Relaxed surfaces of Cu2ZnSnS4 (Pc)

Miller indices refer to the conventional cell with roughly a = 6.3 Å, b = 6.6 Å, c = 9.8 Å, beta = 129.6°. A slab's termination, or an adsorbate's site, needn't be the most stable one. Unless it was free, the lattice is the bulk crystal's, which may come from another functional.

A (010) slab (8 Cu, 16 S, 4 Sn and 4 Zn atoms), relaxed in r2SCAN+rVV10:
32
Lattice="6.2798 0 0 0.0054 7.5969 0 0 0 25.3095" pbc="T T F"
S 3.928 5.582 6.994
S 3.952 1.971 7.075
Zn 6.08 1.906 7.746
Cu 5.989 5.637 7.731
S 0.921 3.82 8.243
S 0.782 7.526 8.225
Sn 3.248 7.53 8.18
Cu 3.234 3.814 8.251
Cu 0.014 0.034 10.402
S 4.012 0.06 10.512
S 3.894 3.797 10.461
Sn 0.049 3.863 10.542
Cu 3.158 1.93 11.543
Zn 3.207 5.735 11.539
S 0.881 1.829 11.58
S 0.863 5.862 11.629
S 4 2.064 13.681
S 4.024 5.628 13.73
Zn 0.064 1.937 13.771
Cu 0.021 5.728 13.766
Sn 3.186 0.065 14.767
S 0.875 3.858 14.797
S 0.757 7.595 14.849
Cu 3.157 3.833 14.908
Cu 0.091 0.015 17.059
S 4.059 0.021 17.066
Sn 0.105 3.731 17.129
S 3.919 3.727 17.084
Cu 2.846 1.838 17.579
Zn 2.943 5.704 17.564
S 0.815 5.769 18.234
S 0.785 1.784 18.315

A (012) slab (16 Cu, 32 S, 8 Sn and 8 Zn atoms), relaxed in r2SCAN+rVV10 with the first 32 atoms held:
64
Lattice="6.2798 0 0 0.0054 15.1742 0 0 0 25.3798" pbc="T T F"
S 0.849 8.468 10.428
S 0.817 12.401 10.438
S 0.711 0.928 10.526
Sn 3.148 0.933 10.495
Cu 3.126 4.746 10.495
Cu 3.125 8.533 10.505
Zn 3.153 12.312 10.493
S 0.85 4.705 10.591
S 3.954 6.637 11.493
Cu 6.262 2.822 11.59
S 3.987 2.922 11.608
Zn 0.01 6.634 11.597
Sn 0.011 10.425 11.597
S 3.854 10.401 11.616
Cu 6.269 14.209 11.58
S 3.992 14.146 11.664
S 0.811 2.912 13.727
S 0.849 14.154 13.716
Zn 3.148 2.823 13.782
S 0.711 6.613 13.814
Sn 3.148 6.619 13.783
Cu 3.126 10.431 13.783
Cu 3.125 14.219 13.793
S 0.85 10.39 13.879
S 3.954 12.322 14.781
Sn 0.005 0.936 14.885
S 3.849 0.912 14.905
Cu 6.263 4.72 14.868
Cu 6.262 8.508 14.878
S 3.987 8.607 14.896
Zn 0.01 12.319 14.886
S 3.987 4.657 14.952
Sn 3.144 10.508 6.805
S 0.797 2.745 7.103
S 0.807 14.15 7.09
S 0.811 6.715 7.154
S 0.724 10.487 7.353
Cu 2.882 2.829 7.792
Cu 2.85 14.217 7.779
Zn 2.933 6.771 7.898
Zn 0.116 0.789 8.236
S 3.994 0.934 8.207
Sn 0.062 4.708 8.276
S 3.886 4.731 8.306
Cu 0.033 8.581 8.257
S 4.001 12.4 8.35
Cu 6.281 12.409 8.258
S 4.021 8.638 8.397
S 0.869 4.732 16.982
S 0.836 8.499 16.986
Zn 3.157 8.499 17.131
S 0.736 12.324 17.113
Sn 3.214 12.373 17.128
S 0.871 0.959 17.161
Cu 3.179 1.037 17.151
Cu 3.162 4.617 17.152
Cu 6.044 10.341 17.516
Zn 5.958 2.936 17.645
Cu 6.005 14.25 17.603
S 3.873 6.551 18.097
S 3.881 2.825 18.301
S 3.972 10.379 18.26
S 3.926 14.36 18.274
Sn 0.053 6.619 18.548

A (001) slab (8 Cu, 16 S, 4 Sn and 4 Zn atoms), relaxed in r2SCAN+rVV10 with the first 16 atoms held:
32
Lattice="6.2798 0 0 0 6.5678 0 0 0 27.6961" pbc="T T F"
S 0.811 2.231 10.938
Zn 3.148 2.181 11.031
Cu 6.263 4.367 11.021
S 3.987 4.355 11.125
Sn 0.005 1.1 12.93
S 0.844 5.389 12.898
Cu 3.12 5.484 12.933
S 3.849 1.089 12.959
S 3.949 4.337 14.737
Cu 3.121 2.2 14.82
Zn 0.005 4.387 14.829
S 0.844 2.213 14.924
Cu 6.257 1.084 16.731
S 3.981 1.179 16.697
Sn 3.143 5.468 16.729
S 0.706 5.478 16.758
S 0.881 2.003 7.128
S 4.056 4.371 7.142
Cu 2.92 2.538 7.678
Zn 6.206 3.866 7.777
Cu 0.008 1.166 9.01
S 4.012 1.171 9.117
Sn 3.163 5.449 9.1
S 0.725 5.513 9.175
S 0.794 2.164 18.565
Cu 0.055 4.303 18.647
Zn 3.115 2.089 18.712
S 4.034 4.287 18.672
Cu 2.793 5.577 19.992
S 3.794 0.933 20.56
S 0.737 5.27 20.569
Sn 0.003 1.058 20.734

A (010) slab (12 Cu, 24 S, 6 Sn and 6 Zn atoms), relaxed in r2SCAN+rVV10 with the first 16 atoms held:
48
Lattice="6.2798 0 0 0.0054 7.5969 0 0 0 31.8773" pbc="T T F"
S 3.959 1.998 13.708
S 3.998 5.61 13.726
Cu 6.274 5.714 13.738
Zn 0.016 1.906 13.757
Sn 3.153 0.006 14.839
S 0.855 3.837 14.76
S 0.722 7.574 14.849
Cu 3.131 3.803 14.855
Cu 6.268 0.004 17.022
Sn 0.016 3.805 17.039
S 3.86 3.776 17.028
S 3.992 0.038 17.117
Cu 3.131 1.915 18.139
Zn 3.158 5.705 18.12
S 0.855 1.812 18.151
S 0.822 5.797 18.17
S 3.899 5.563 7.005
S 3.924 1.96 7.078
Zn 6.051 1.895 7.748
Cu 5.964 5.623 7.731
S 0.893 3.807 8.248
S 0.755 7.515 8.213
Sn 3.22 7.518 8.178
Cu 3.202 3.798 8.268
Cu 6.267 0.027 10.387
S 3.986 0.05 10.508
S 3.862 3.778 10.477
Sn 0.017 3.851 10.545
Zn 3.183 5.732 11.539
S 0.853 1.816 11.578
Cu 3.132 1.909 11.565
S 0.84 5.856 11.614
Zn 0.04 1.933 20.338
S 3.977 2.058 20.263
S 3.996 5.614 20.299
Cu 6.274 5.707 20.312
Sn 3.154 0.053 21.332
S 0.849 3.849 21.37
S 0.725 7.576 21.4
Cu 3.13 3.825 21.49
S 4.031 0.008 23.629
Cu 0.065 7.596 23.609
Sn 0.077 3.719 23.699
S 3.892 3.716 23.665
Cu 2.821 1.825 24.146
Zn 2.914 5.694 24.13
S 0.786 5.759 24.799
S 0.757 1.765 24.873
